Relaxed point defects in FeNi7Co4 (P4/mmm)

Each is one defect in a periodic cell, named by the atoms that it adds and removes. Nearby atoms may have rearranged, and its site needn't be the most stable one. Unless it was free, the lattice is the bulk crystal's, which may come from another functional.

One Ni vacancy (Co32Fe8Ni55, net moment 123.3 μB), relaxed in r2SCAN:
95
Lattice="6.9229 6.9229 0 -6.9229 6.9229 0 0 0 10.7152" pbc="T T T"
Fe 0.068 0.068 0
Ni -1.711 1.731 0
Fe 0.068 3.394 0
Fe 3.394 3.394 0
Fe -3.46 3.463 0
Ni -5.192 5.212 0
Ni -1.731 5.192 0
Ni 1.731 5.172 0
Ni 5.192 5.192 0
Fe -0.001 6.922 0
Fe 3.463 6.922 0
Fe -3.529 6.991 0
Ni -1.751 8.654 0
Ni 1.731 8.654 0
Fe -0.001 10.385 0
Ni 0.003 1.731 1.798
Ni -1.724 3.462 1.778
Ni 1.731 3.458 1.798
Ni -3.461 5.199 1.778
Ni 0 5.185 1.778
Ni 3.462 5.185 1.778
Ni -5.192 6.926 1.798
Ni -1.737 6.923 1.778
Ni 1.731 6.92 1.782
Ni 5.199 6.923 1.778
Ni -3.464 8.654 1.798
Ni -0.003 8.654 1.782
Ni 3.464 8.654 1.782
Ni -1.737 10.384 1.778
Ni 1.731 10.387 1.782
Ni 0 12.122 1.778
Co -1.731 1.731 3.561
Co 1.731 1.731 3.55
Co -3.46 3.463 3.569
Co -0.001 3.462 3.576
Co 3.462 3.462 3.576
Co -5.192 5.192 3.561
Co -1.731 5.192 3.556
Co 1.731 5.192 3.561
Co 5.192 5.192 3.556
Co -3.461 6.922 3.576
Co -0.002 6.921 3.569
Co 3.463 6.921 3.569
Co 6.922 6.922 3.576
Co -1.731 8.654 3.561
Co 1.731 8.654 3.558
Co -0.002 10.386 3.569
Ni 0.001 1.731 5.358
Ni -1.731 3.462 5.358
Ni 1.731 3.461 5.358
Ni -3.461 5.192 5.358
Ni -0.001 5.192 5.358
Ni 3.462 5.192 5.358
Ni -5.192 6.924 5.358
Ni -1.73 6.922 5.358
Ni 1.731 6.922 5.358
Ni 5.192 6.922 5.358
Ni -3.462 8.654 5.358
Ni -0.001 8.654 5.358
Ni 3.462 8.654 5.358
Ni -1.73 10.385 5.358
Ni 1.731 10.385 5.358
Ni -0.001 12.115 5.358
Co -3.46 3.463 7.146
Co -0.001 3.462 7.14
Co 3.462 3.462 7.14
Co -3.461 6.922 7.14
Co -0.002 6.921 7.146
Co 3.463 6.921 7.146
Co 6.922 6.922 7.14
Co -0.002 10.386 7.146
Co -1.731 1.731 7.154
Co 1.731 1.731 7.165
Co -5.192 5.192 7.154
Co -1.731 5.192 7.159
Co 1.731 5.192 7.154
Co 5.192 5.192 7.159
Co -1.731 8.654 7.154
Co 1.731 8.654 7.157
Ni 0.003 1.731 8.917
Ni -1.724 3.462 8.937
Ni 1.731 3.458 8.917
Ni -3.461 5.199 8.937
Ni 0 5.185 8.937
Ni 3.462 5.185 8.937
Ni -5.192 6.926 8.917
Ni -1.737 6.923 8.937
Ni 1.731 6.92 8.933
Ni 5.199 6.923 8.937
Ni -3.464 8.654 8.917
Ni -0.003 8.654 8.933
Ni 3.464 8.654 8.933
Ni -1.737 10.384 8.937
Ni 1.731 10.387 8.933
Ni 0 12.122 8.937
